Relaxed structures: P-3m1 MgBr2(0001) on P3221 SiO2(10-11)

8 cells of MgBr2(0001) on 3 of SiO2(10-11), with [1-540] along [1-10-1]; the film is strained by +3.3% and −4.4% in the plane and +0.9% along its normal. The learned potential PET-MAD placed the film on the substrate, for up to three pairs of terminations. DFT then relaxed up to 6 Å on each side of the interface, with the rest of the substrate held and the rest of the film rigid, and the same atoms of each slab alone.

The interface (48 Br, 24 Mg, 108 O and 54 Si atoms), relaxed in r2SCAN+rVV10:
234
Lattice="-7.311 -6.8404 0 7.311 -6.8404 0 0 0 50.4" pbc="T T F"
O -4.094 -6.699 6.91
O 0.78 -6.699 6.91
O 5.654 -6.699 6.91
O -1.694 -8.196 7.057
O 3.18 -8.196 7.057
O 0.743 -1.355 7.057
Si -2.732 -6.988 7.52
Si 2.142 -6.988 7.52
Si 7.016 -6.988 7.52
O -3.172 -10.365 7.642
O 1.702 -10.365 7.642
O -0.735 -3.524 7.642
Si -1.994 -9.377 8.1
Si 2.88 -9.377 8.1
Si 0.443 -2.537 8.1
O 0.51 -12.634 8.255
O -1.927 -5.794 8.255
O 2.947 -5.794 8.255
Si 0.67 -11.102 8.648
Si -1.767 -4.262 8.648
Si 3.107 -4.262 8.648
O -0.741 -10.239 8.664
O -3.178 -3.399 8.664
O 1.696 -3.399 8.664
O -2.891 -8.199 9.099
O 1.983 -8.199 9.099
O -0.454 -1.358 9.099
O 1.455 -11.072 10.097
O -0.982 -4.232 10.097
O 3.892 -4.232 10.097
Si -3.702 -7.757 10.489
Si 1.172 -7.757 10.489
Si 6.046 -7.757 10.489
O -3.898 -6.143 10.468
O 0.976 -6.143 10.468
O 5.85 -6.143 10.468
O -5.158 -8.42 10.69
O -0.284 -8.42 10.69
O 4.59 -8.42 10.69
Si -4.792 -4.936 11.107
Si 0.082 -4.936 11.107
Si 4.956 -4.936 11.107
O -1.33 -10.636 11.686
O -2.744 -8.309 11.665
O 2.13 -8.309 11.665
O -3.767 -3.795 11.686
O 1.107 -3.795 11.686
O -0.307 -1.468 11.665
Si -1.305 -9.024 11.813
Si 3.569 -9.024 11.813
Si 1.132 -2.183 11.813
O -5.636 -5.576 12.322
O -0.762 -5.576 12.322
O 4.112 -5.576 12.322
O -0.762 -8.64 13.281
O 4.112 -8.64 13.281
O 1.675 -1.8 13.281
Si 1.132 -12.033 13.791
Si -1.305 -5.192 13.791
Si 3.569 -5.192 13.791
O 1.107 -10.421 13.918
O -1.33 -3.581 13.918
O 3.544 -3.581 13.918
O -0.345 -12.648 13.986
O -2.782 -5.807 13.986
O 2.092 -5.807 13.986
Si -4.701 -9.226 14.462
Si 0.173 -9.226 14.462
Si -2.264 -2.385 14.462
O -5.219 -5.804 14.939
O -0.345 -5.804 14.939
O 4.529 -5.804 14.939
O -3.767 -8.031 15.007
O 1.107 -8.031 15.007
O 5.981 -8.031 15.007
Si -3.742 -6.419 15.134
Si 1.132 -6.419 15.134
Si 6.006 -6.419 15.134
O -0.762 -9.812 15.644
O 4.112 -9.812 15.644
O 1.675 -2.971 15.644
O -0.762 -12.876 16.602
O -3.199 -6.035 16.602
O 1.675 -6.035 16.602
Si -1.305 -9.428 17.112
Si 3.569 -9.428 17.112
Si 1.132 -2.588 17.112
O -6.204 -7.816 17.239
O -1.33 -7.816 17.239
O 3.544 -7.816 17.239
O -2.782 -10.043 17.307
O 2.092 -10.043 17.307
O -0.345 -3.202 17.307
Si 0.173 -13.462 17.784
Si -2.264 -6.621 17.784
Si 2.61 -6.621 17.784
O 1.107 -12.267 18.329
O -0.345 -10.04 18.261
O -1.33 -5.426 18.329
O 3.544 -5.426 18.329
O -2.782 -3.2 18.261
O 2.092 -3.2 18.261
Si 1.132 -10.655 18.456
Si -1.305 -3.814 18.456
Si 3.569 -3.814 18.456
O -3.199 -7.207 18.966
O 1.675 -7.207 18.966
O 6.549 -7.207 18.966
O -3.199 -10.271 19.924
O 1.675 -10.271 19.924
O -0.762 -3.431 19.924
Si -3.724 -6.808 20.434
Si 1.147 -6.823 20.439
Si 6.014 -6.814 20.436
O -3.712 -5.186 20.492
O 1.136 -5.202 20.525
O -1.353 -12.043 20.626
O -0.319 -7.461 20.65
O -5.201 -7.421 20.638
O 4.538 -7.422 20.623
Si -2.305 -10.841 21.133
Si 2.675 -10.839 21.063
Si 0.197 -4.016 21.082
O 3.582 -9.635 21.625
O -2.757 -7.391 21.587
O 2.126 -7.391 21.592
O -0.326 -0.569 21.579
O -1.381 -9.655 21.707
O 1.107 -2.815 21.659
Si -1.294 -8.033 21.816
Si 3.596 -8.023 21.795
Si 1.152 -1.192 21.798
O 1.849 -11.489 22.297
O -0.695 -4.696 22.262
O 4.031 -4.581 22.314
O -5.625 -7.616 23.246
O -0.737 -7.644 23.269
O 4.167 -7.631 23.252
Si 1.294 -10.983 23.717
O 1.187 -9.395 23.697
Si -1.272 -4.225 23.688
O -1.331 -2.632 23.663
Si 3.547 -4.178 23.807
O -0.11 -11.818 23.88
O -3.904 -9.453 23.95
O -2.679 -4.995 23.976
O 2.228 -5.026 24.266
Si 0.031 -8.481 24.469
Si 4.973 -8.438 24.459
Si -4.974 -8.345 24.574
Si 5.98 -5.65 24.553
O 4.686 -4.812 24.808
O 2.212 -11.547 24.947
O 6.002 -7.155 24.943
O -0.328 -4.804 24.887
Si -3.752 -5.556 24.997
O 0.917 -7.206 25.15
O -3.937 -7.114 25.109
Si 1.003 -5.638 25.057
O -0.806 -9.373 25.405
O 4.189 -9.128 25.585
O 1.364 -2.095 25.612
Br -2.827 -5.253 27.292
Br 1.094 -5.295 27.536
Br -0.844 -1.882 27.735
Br 0.882 -12.264 27.837
Br 2.633 -8.764 27.897
Br 4.643 -5.407 27.94
Br -4.363 -8.854 28.007
Br -0.886 -8.919 28.148
Mg -0.84 -4.084 28.996
Mg 2.727 -11.048 29.173
Mg -6.324 -7.705 29.26
Mg 4.601 -7.725 29.261
Mg 2.88 -4.221 29.415
Mg -0.848 -11.183 29.522
Mg 0.949 -7.914 29.597
Mg -2.674 -7.947 29.672
Br -0.868 -6.311 30.619
Br -2.681 -3.213 30.663
Br -4.485 -6.47 30.78
Br 0.925 -3.183 30.762
Br 6.454 -6.658 30.89
Br 2.758 -6.528 30.856
Br 1.023 -10.11 31.047
Br -2.682 -10.111 31.151
Br 0.972 -12.236 34.173
Br -4.511 -8.816 34.173
Br -0.856 -8.816 34.173
Br 2.8 -8.816 34.173
Br -2.684 -5.396 34.173
Br 0.972 -5.396 34.173
Br 4.627 -5.396 34.173
Br -0.856 -1.976 34.173
Mg -0.856 -11.091 35.681
Mg -6.339 -7.671 35.681
Mg -2.684 -7.671 35.681
Mg 0.972 -7.671 35.681
Mg 4.627 -7.671 35.681
Mg -4.512 -4.251 35.681
Mg -0.856 -4.251 35.681
Mg 2.799 -4.251 35.681
Br -2.684 -9.946 37.188
Br 0.972 -9.946 37.188
Br -4.512 -6.526 37.188
Br -0.856 -6.526 37.188
Br 2.799 -6.526 37.188
Br 6.455 -6.526 37.188
Br -2.684 -3.106 37.188
Br 0.972 -3.106 37.188
Br 0.968 -12.18 40.479
Br -4.515 -8.759 40.479
Br -0.859 -8.759 40.479
Br 2.796 -8.759 40.479
Br -2.687 -5.339 40.479
Br 0.968 -5.339 40.479
Br 4.624 -5.339 40.479
Br -0.859 -1.919 40.479
Mg -0.861 -11.031 41.987
Mg 2.795 -11.031 41.987
Mg -6.344 -7.61 41.987
Mg -2.689 -7.61 41.987
Mg 0.967 -7.61 41.987
Mg 4.622 -7.61 41.987
Mg -0.861 -4.19 41.987
Mg 2.795 -4.19 41.987
Br -2.686 -9.88 43.501
Br 0.969 -9.88 43.501
Br -4.514 -6.459 43.501
Br -0.858 -6.459 43.501
Br 2.797 -6.459 43.501
Br 6.453 -6.459 43.501
Br -2.686 -3.039 43.501
Br 0.969 -3.039 43.501

The strained slab of P-3m1 MgBr2(0001) alone (48 Br and 24 Mg atoms), relaxed in r2SCAN+rVV10:
72
Lattice="-7.311 -6.8404 0 7.311 -6.8404 0 0 0 28.8" pbc="T T F"
Br 0.971 -12.38 6.607
Br -4.511 -8.959 6.609
Br -0.856 -8.959 6.607
Br 2.799 -8.957 6.606
Br -2.684 -5.541 6.606
Br 0.972 -5.539 6.606
Br 4.629 -5.539 6.606
Br -0.856 -2.121 6.606
Mg -0.857 -11.226 8.12
Mg -2.684 -7.806 8.121
Mg 0.971 -7.804 8.12
Mg 4.627 -7.806 8.12
Mg -4.512 -4.385 8.117
Mg -0.858 -4.387 8.119
Mg 2.8 -4.387 8.119
Mg 0.969 -0.966 8.12
Br -2.685 -10.079 9.625
Br 0.973 -10.078 9.626
Br -4.513 -6.656 9.622
Br -0.855 -6.657 9.628
Br 2.8 -6.657 9.627
Br 6.455 -6.657 9.627
Br -2.684 -3.238 9.624
Br 0.972 -3.24 9.623
Br 0.968 -12.237 12.866
Br -4.516 -8.817 12.866
Br -0.86 -8.817 12.866
Br 2.796 -8.817 12.866
Br -2.688 -5.397 12.866
Br 0.968 -5.397 12.866
Br 4.623 -5.397 12.866
Br -0.86 -1.976 12.866
Mg -0.86 -11.092 14.374
Mg -6.343 -7.672 14.374
Mg -2.688 -7.672 14.374
Mg 0.968 -7.672 14.374
Mg 4.623 -7.672 14.374
Mg -4.516 -4.252 14.374
Mg -0.86 -4.252 14.374
Mg 2.795 -4.252 14.374
Br -2.688 -9.947 15.881
Br 0.967 -9.947 15.881
Br -4.516 -6.527 15.881
Br -0.86 -6.527 15.881
Br 2.795 -6.527 15.881
Br 6.451 -6.527 15.881
Br -2.688 -3.107 15.881
Br 0.968 -3.107 15.881
Br 0.964 -12.18 19.172
Br -4.519 -8.76 19.172
Br -0.863 -8.76 19.172
Br 2.792 -8.76 19.172
Br -2.691 -5.34 19.172
Br 0.964 -5.34 19.172
Br 4.62 -5.34 19.172
Br -0.863 -1.92 19.172
Mg -0.865 -11.031 20.68
Mg 2.791 -11.031 20.68
Mg -6.348 -7.611 20.68
Mg -2.693 -7.611 20.68
Mg 0.963 -7.611 20.68
Mg 4.619 -7.611 20.68
Mg -0.865 -4.191 20.68
Mg 2.791 -4.191 20.68
Br -2.69 -9.88 22.194
Br 0.965 -9.88 22.194
Br -4.518 -6.46 22.194
Br -0.862 -6.46 22.194
Br 2.793 -6.46 22.194
Br 6.449 -6.46 22.194
Br -2.69 -3.04 22.194
Br 0.965 -3.04 22.194

The interface (48 Br, 24 Mg, 108 O and 54 Si atoms), relaxed in r2SCAN+rVV10:
234
Lattice="-7.311 -6.8404 0 7.311 -6.8404 0 0 0 51.84" pbc="T T F"
O -0.618 -11.086 6.561
O -3.055 -4.245 6.561
O 1.819 -4.245 6.561
Si -1.241 -10.576 7.854
Si -3.678 -3.736 7.854
Si 1.196 -3.736 7.854
O -1.223 -8.845 8.054
O 3.651 -8.845 8.054
O 1.214 -2.004 8.054
O -2.802 -10.886 8.242
O 2.072 -10.886 8.242
O -0.365 -4.046 8.242
Si -1.845 -7.809 9.017
Si 3.029 -7.809 9.017
Si 0.592 -0.969 9.017
O -6.16 -6.359 9.112
O -1.286 -6.359 9.112
O 3.588 -6.359 9.112
O -0.416 -11.012 9.25
O -2.853 -4.172 9.25
O 2.021 -4.172 9.25
Si 1.095 -11.535 9.303
Si -1.342 -4.695 9.303
Si 3.532 -4.695 9.303
O -3.141 -8.167 9.859
O 1.733 -8.167 9.859
O -0.704 -1.326 9.859
O 1.631 -11.27 10.811
O -0.806 -4.429 10.811
O 4.068 -4.429 10.811
Si -3.751 -7.775 11.333
Si 1.123 -7.775 11.333
Si 5.997 -7.775 11.333
O -5.261 -8.377 11.428
O -0.387 -8.377 11.428
O 4.487 -8.377 11.428
O -3.767 -6.181 11.436
O 1.107 -6.181 11.436
O 5.981 -6.181 11.436
Si -4.716 -4.979 11.962
Si 0.158 -4.979 11.962
Si 5.032 -4.979 11.962
O -2.799 -8.429 12.448
O 2.075 -8.429 12.448
O -0.362 -1.588 12.448
O -1.33 -10.636 12.507
O -3.767 -3.795 12.507
O 1.107 -3.795 12.507
Si -1.305 -9.024 12.634
Si 3.569 -9.024 12.634
Si 1.132 -2.183 12.634
O -5.636 -5.576 13.144
O -0.762 -5.576 13.144
O 4.112 -5.576 13.144
O -0.762 -8.64 14.102
O 4.112 -8.64 14.102
O 1.675 -1.8 14.102
Si 1.132 -12.033 14.612
Si -1.305 -5.192 14.612
Si 3.569 -5.192 14.612
O 1.107 -10.421 14.739
O -1.33 -3.581 14.739
O 3.544 -3.581 14.739
O -0.345 -12.648 14.807
O -2.782 -5.807 14.807
O 2.092 -5.807 14.807
Si -4.701 -9.226 15.284
Si 0.173 -9.226 15.284
Si -2.264 -2.385 15.284
O -3.767 -8.031 15.829
O 1.107 -8.031 15.829
O 5.981 -8.031 15.829
O -5.219 -5.804 15.761
O -0.345 -5.804 15.761
O 4.529 -5.804 15.761
Si -3.742 -6.419 15.956
Si 1.132 -6.419 15.956
Si 6.006 -6.419 15.956
O -0.762 -9.812 16.466
O 4.112 -9.812 16.466
O 1.675 -2.971 16.466
O -0.762 -12.876 17.424
O -3.199 -6.035 17.424
O 1.675 -6.035 17.424
Si -1.305 -9.428 17.934
Si 3.569 -9.428 17.934
Si 1.132 -2.588 17.934
O -2.782 -10.043 18.129
O 2.092 -10.043 18.129
O -6.204 -7.816 18.061
O -1.33 -7.816 18.061
O 3.544 -7.816 18.061
O -0.345 -3.202 18.129
Si 0.173 -13.462 18.605
Si -2.264 -6.621 18.605
Si 2.61 -6.621 18.605
O -0.345 -10.04 19.082
O -2.782 -3.2 19.082
O 2.092 -3.2 19.082
O 1.107 -12.267 19.151
O -1.33 -5.426 19.151
O 3.544 -5.426 19.151
Si 1.132 -10.655 19.277
Si -1.305 -3.814 19.277
Si 3.569 -3.814 19.277
O -3.199 -7.207 19.787
O 1.675 -7.207 19.787
O 6.549 -7.207 19.787
O -3.199 -10.271 20.745
O 1.675 -10.271 20.745
O -0.762 -3.431 20.745
Si -3.794 -6.824 21.24
Si 1.093 -6.834 21.237
Si 5.954 -6.814 21.233
O 1.093 -5.231 21.329
O -1.397 -12.062 21.371
O -5.286 -7.441 21.396
O -0.411 -7.405 21.425
O 4.456 -7.407 21.389
O -3.839 -5.235 21.416
Si 0.175 -4.043 21.913
Si -2.335 -10.884 21.991
Si 2.546 -10.865 21.992
O 3.59 -9.679 22.401
O -2.871 -7.495 22.432
O 2 -7.548 22.404
O -0.455 -0.711 22.404
O -1.345 -9.671 22.451
Si -1.358 -8.082 22.538
Si 3.523 -8.091 22.502
O 1.108 -2.84 22.455
Si 1.077 -1.24 22.526
O -0.807 -4.585 23.051
O 1.627 -11.279 23.193
O 4.031 -4.529 23.158
O -0.473 -12.08 24.045
O -5.639 -7.674 24.002
O -0.747 -7.679 24.024
O 4.131 -7.695 23.991
O 1.908 -5.25 24.069
O -2.894 -5.025 24.43
Si -1.442 -4.383 24.526
Si 0.863 -11.276 24.73
O -3.913 -9.574 24.742
Si 3.261 -4.424 24.695
Si 5.392 -8.114 24.842
O -1.433 -2.742 24.809
O 1.025 -9.56 24.858
Si -4.371 -8.104 24.857
Si 0.481 -8.125 24.92
Si -1.255 -12.22 25.479
Si 1.167 -5.37 25.532
O -5.269 -5.195 25.535
O 4.497 -5.098 25.535
O -0.39 -4.981 25.582
O -3.623 -7.108 25.779
O 6.101 -7.068 25.753
O 1.134 -7.033 25.834
Si -3.704 -5.376 25.863
O -0.213 -11.274 26.221
O 2.247 -4.436 26.23
O -2.98 -4.693 27.025
Br -3.001 -9.699 29.336
Br 0.649 -2.851 29.346
Br 0.659 -9.682 29.361
Br 4.311 -9.626 29.409
Br -4.844 -6.283 29.368
Br -1.165 -6.283 29.358
Br 2.482 -6.277 29.367
Br 6.13 -6.269 29.365
Mg -1.172 -10.835 30.87
Mg 2.491 -10.831 30.867
Mg -6.652 -7.419 30.89
Mg -3.001 -7.423 30.86
Mg 0.645 -7.42 30.893
Mg 4.307 -7.433 30.918
Mg -1.184 -3.998 30.86
Mg 2.479 -4.003 30.861
Br 0.655 -11.983 32.384
Br -4.82 -8.586 32.38
Br -1.187 -8.58 32.389
Br 2.463 -8.568 32.417
Br -3.002 -5.155 32.378
Br 0.651 -5.14 32.382
Br 4.308 -5.145 32.384
Br -1.154 -1.728 32.41
Br -3.002 -9.809 35.65
Br 0.653 -9.809 35.65
Br -4.83 -6.389 35.65
Br -1.175 -6.389 35.65
Br 2.481 -6.389 35.65
Br 6.136 -6.389 35.65
Br -3.003 -2.969 35.65
Br 0.653 -2.969 35.65
Mg -1.175 -10.954 37.157
Mg 2.481 -10.954 37.157
Mg -3.003 -7.534 37.157
Mg 0.653 -7.534 37.157
Mg 4.308 -7.534 37.157
Mg -1.175 -4.114 37.157
Mg 2.481 -4.114 37.157
Mg 0.653 -0.694 37.157
Br 0.653 -12.099 38.664
Br -4.83 -8.679 38.664
Br -1.175 -8.679 38.664
Br 2.481 -8.679 38.664
Br -3.003 -5.259 38.664
Br 0.653 -5.259 38.664
Br 4.308 -5.259 38.664
Br -1.175 -1.838 38.664
Br -3.006 -9.866 41.956
Br 0.65 -9.866 41.956
Br -4.834 -6.446 41.956
Br -1.178 -6.446 41.956
Br 2.478 -6.446 41.956
Br 6.133 -6.446 41.956
Br -3.006 -3.026 41.956
Br 0.65 -3.025 41.956
Mg -1.179 -11.015 43.464
Mg 2.476 -11.015 43.464
Mg -3.007 -7.595 43.464
Mg 0.648 -7.595 43.464
Mg 4.304 -7.595 43.464
Mg -1.179 -4.174 43.464
Mg 2.476 -4.174 43.464
Mg 0.648 -0.754 43.464
Br 0.651 -12.166 44.978
Br -4.833 -8.746 44.978
Br -1.177 -8.746 44.978
Br 2.478 -8.746 44.978
Br -3.005 -5.325 44.978
Br 0.651 -5.325 44.978
Br 4.306 -5.325 44.978
Br -1.177 -1.905 44.978
